Relaxed crystal structures

AgGaSiTe4 (I-4), relaxed in r2SCAN+rVV10:
{"group": "I-4", "cell": {"a": 6.082, "c": 11.44}, "sites": [["Ag", "2a", 0, 0, 0], ["Si", "2b", 0, 0, 0.5], ["Ga", "2c", 0, 0.5, 0.25], ["Te", "8g", 0.2837, 0.2514, 0.135]]}

AgIn2Te3I (P1), relaxed in r2SCAN+rVV10:
{"group": "P1", "cell": {"a": 6.314, "b": 6.33, "c": 7.644, "alpha": 65.55, "beta": 65.87, "gamma": 90.21}, "sites": [["Ag", "1a", 0, 0, 0], ["In", "1a", 0.5475, 0.5531, 0.0057], ["In", "1a", 0.7217, 0.2897, 0.5479], ["I", "1a", 0.1333, 0.1565, 0.2764], ["Te", "1a", 0.5859, 0.6734, 0.301], ["Te", "1a", 0.3798, 0.882, 0.744], ["Te", "1a", 0.9304, 0.4317, 0.749]]}

AgGaSiTe4 (I-4), relaxed in r2SCAN+rVV10:
{"group": "I-4", "cell": {"a": 6.268, "c": 11.051}, "sites": [["Ag", "2a", 0, 0, 0], ["Ga", "2b", 0, 0, 0.5], ["Si", "2c", 0, 0.5, 0.25], ["Te", "8g", 0.2593, 0.2598, 0.1395]]}

AgGaSiTe4 (I-4), relaxed in r2SCAN+rVV10:
{"group": "I-4", "cell": {"a": 5.821, "c": 12.513}, "sites": [["Ga", "2a", 0, 0, 0], ["Si", "2b", 0, 0, 0.5], ["Ag", "2c", 0, 0.5, 0.25], ["Te", "8g", 0.2847, 0.2347, 0.1265]]}

AgInSiTe4 (I-4), relaxed in r2SCAN+rVV10:
{"group": "I-4", "cell": {"a": 6.128, "c": 11.773}, "sites": [["Ag", "2a", 0, 0, 0], ["Si", "2b", 0, 0, 0.5], ["In", "2c", 0, 0.5, 0.25], ["Te", "8g", 0.2995, 0.2391, 0.1298]]}

AgAlSnTe4 (I-4), relaxed in r2SCAN+rVV10:
{"group": "I-4", "cell": {"a": 6.21, "c": 11.95}, "sites": [["Ag", "2a", 0, 0, 0], ["Al", "2b", 0, 0, 0.5], ["Sn", "2c", 0, 0.5, 0.25], ["Te", "8g", 0.283, 0.2384, 0.1307]]}

AgInSiTe4 (Pc), relaxed in r2SCAN+rVV10:
{"group": "Pn", "cell": {"a": 8.625, "b": 7.291, "c": 7.059, "beta": 90.93}, "sites": [["Si", "2a", 0.125, 0.8273, 0], ["Ag", "2a", 0.6282, 0.8514, 0.0023], ["In", "2a", 0.3744, 0.3281, 0.0001], ["Te", "2a", 0.1577, 0.7942, 0.3567], ["Te", "2a", 0.5954, 0.8441, 0.3946], ["Te", "2a", 0.39, 0.3564, 0.4], ["Te", "2a", 0.8581, 0.313, 0.3452]]}

AgInSiTe4 (Cmcm), relaxed in r2SCAN+rVV10:
{"group": "Cmcm", "cell": {"a": 7.932, "b": 12.58, "c": 8.7}, "sites": [["In", "4a", 0, 0, 0], ["Si", "4c", 0, 0.3428, 0.25], ["Ag", "4c", 0, 0.6489, 0.25], ["Te", "8f", 0, 0.2338, 0.0142], ["Te", "8g", 0.2389, 0.4846, 0.25]]}
